Relaxed structures: Fm-3m PbS(111) on P-3m1 BaMg2Sb2(0001)

4 cells of PbS(111) on 3 of BaMg2Sb2(0001), with [10-1] along [1-100]; the film is strained by −1.6% and −1.6% in the plane and +2.0% along its normal. The learned potential PET-MAD placed the film on the substrate, for up to three pairs of terminations. DFT then relaxed up to 6 Å on each side of the interface, with the rest of the substrate held and the rest of the film rigid, and the same atoms of each slab alone.

The interface (9 Ba, 18 Mg, 28 Pb, 28 S and 18 Sb atoms), relaxed in r2SCAN+rVV10:
101
Lattice="0 8.2721 0 -7.1638 -4.136 0 0 0 61.44" pbc="T T F"
Mg -4.78 -2.755 6.81
Mg -2.392 1.381 6.81
Mg -0.004 5.517 6.81
Sb -2.39 -1.378 7.343
Sb -4.778 2.758 7.343
Sb -0.002 2.758 7.343
Ba -7.162 -4.133 9.648
Ba -4.774 0.003 9.648
Ba -2.387 4.139 9.648
Sb -4.776 -2.757 11.83
Sb -2.388 1.379 11.83
Sb 0 5.515 11.83
Mg -2.388 -1.379 12.708
Mg -4.776 2.757 12.708
Mg 0 2.757 12.708
Mg -4.776 -2.757 14.726
Mg -2.388 1.379 14.726
Mg 0 5.515 14.726
Sb -2.388 -1.379 15.604
Sb -4.776 2.757 15.604
Sb 0 2.757 15.604
Ba -4.776 0 17.791
Ba 0 0 17.791
Ba -2.388 4.136 17.791
Sb -4.776 -2.757 19.979
Sb -2.388 1.379 19.979
Sb 0 5.515 19.979
Mg -2.388 -1.379 20.857
Mg -4.776 2.757 20.857
Mg 0 2.757 20.857
Mg -4.776 -2.757 22.875
Mg -2.388 1.379 22.875
Mg 0 5.515 22.875
Sb -2.388 -1.379 23.753
Sb -4.776 2.757 23.753
Sb 0 2.757 23.753
Ba -4.762 -0.03 25.903
Ba -0.064 0.025 25.944
Ba -2.331 4.154 25.955
Sb -4.859 -2.643 28.131
Sb -7.12 1.297 28.156
Sb -2.364 1.35 28.236
Mg -4.798 2.776 28.322
Mg -2.215 6.751 29.198
Mg -0.179 2.751 29.48
Pb -4.583 0.221 30.585
Pb -4.279 4.107 30.883
S -2.962 6.333 31.601
S -6.965 -0.542 31.845
S -6.592 3.999 32.25
S -3.202 1.828 32.444
Pb -5.629 -2.177 33.744
Pb -1.947 -0.181 33.897
Pb -1.887 3.957 33.866
Pb -5.565 1.947 33.969
S -0.72 1.946 35.454
S -4.361 3.885 35.599
S -4.242 -0.159 35.741
S -0.777 5.992 35.779
Pb -6.707 -0.185 37.401
Pb -3.125 1.883 37.401
Pb -6.707 3.951 37.401
Pb -3.125 6.019 37.401
S -5.513 -2.253 39.151
S -1.931 -0.185 39.151
S -5.513 1.883 39.151
S -1.931 3.951 39.151
Pb -4.319 -0.185 40.901
Pb -0.737 1.883 40.901
Pb -4.319 3.951 40.901
Pb -0.737 6.019 40.901
S -6.707 -0.185 42.651
S -3.125 1.883 42.651
S -6.707 3.951 42.651
S -3.125 6.019 42.651
Pb -5.513 -2.253 44.402
Pb -1.931 -0.185 44.402
Pb -5.513 1.883 44.402
Pb -1.931 3.951 44.402
S -4.319 -0.185 46.152
S -0.737 1.883 46.152
S -4.319 3.951 46.152
S -0.737 6.019 46.152
Pb -6.707 -0.185 47.902
Pb -3.125 1.883 47.902
Pb -6.707 3.951 47.902
Pb -3.125 6.019 47.902
S -1.995 -0.187 49.607
S -1.995 3.95 49.607
S -5.44 -2.257 49.72
S -5.44 1.879 49.72
Pb -4.32 -0.188 51.416
Pb -0.692 1.883 51.427
Pb -4.32 3.949 51.416
Pb -0.692 6.019 51.427
S -6.784 -0.184 53.073
S -6.784 3.952 53.073
S -2.964 1.877 53.33
S -2.964 6.013 53.33
Pb -1.725 -0.189 54.635
Pb -1.725 3.947 54.635

The strained slab of Fm-3m PbS(111) alone (28 Pb and 28 S atoms), relaxed in r2SCAN+rVV10:
56
Lattice="0 8.2721 0 -7.1638 -4.136 0 0 0 38.4" pbc="T T F"
Pb -4.502 -0.179 7.28
Pb -4.502 3.958 7.28
S -3.247 1.888 8.564
S -3.245 6.024 8.564
S -6.658 -0.187 8.788
S -6.658 3.949 8.788
Pb -5.572 -2.248 10.422
Pb -5.573 1.888 10.423
Pb -1.938 -0.175 10.469
Pb -1.938 3.962 10.469
S -0.801 1.889 12.132
S -0.801 6.025 12.132
S -4.273 -0.186 12.249
S -4.273 3.95 12.25
Pb -6.711 -0.183 13.944
Pb -3.129 1.885 13.944
Pb -6.711 3.953 13.944
Pb -3.129 6.022 13.944
S -5.517 -2.251 15.694
S -1.935 -0.183 15.694
S -5.517 1.885 15.694
S -1.935 3.953 15.694
Pb -4.323 -0.183 17.444
Pb -0.741 1.885 17.444
Pb -4.323 3.954 17.444
Pb -0.741 6.022 17.444
S -6.711 -0.183 19.195
S -3.129 1.885 19.195
S -6.711 3.953 19.195
S -3.129 6.022 19.195
Pb -5.517 -2.251 20.945
Pb -1.935 -0.183 20.945
Pb -5.517 1.885 20.945
Pb -1.935 3.953 20.945
S -4.323 -0.183 22.695
S -0.741 1.885 22.695
S -4.323 3.954 22.695
S -0.741 6.022 22.695
Pb -6.711 -0.183 24.445
Pb -3.129 1.885 24.445
Pb -6.711 3.953 24.445
Pb -3.129 6.022 24.445
S -1.999 -0.184 26.151
S -1.999 3.952 26.151
S -5.444 -2.254 26.263
S -5.444 1.882 26.263
Pb -4.324 -0.185 27.959
Pb -0.696 1.885 27.97
Pb -4.324 3.951 27.959
Pb -0.696 6.021 27.97
S -6.787 -0.181 29.616
S -6.787 3.955 29.616
S -2.967 1.88 29.873
S -2.967 6.016 29.873
Pb -1.729 -0.186 31.178
Pb -1.729 3.95 31.178
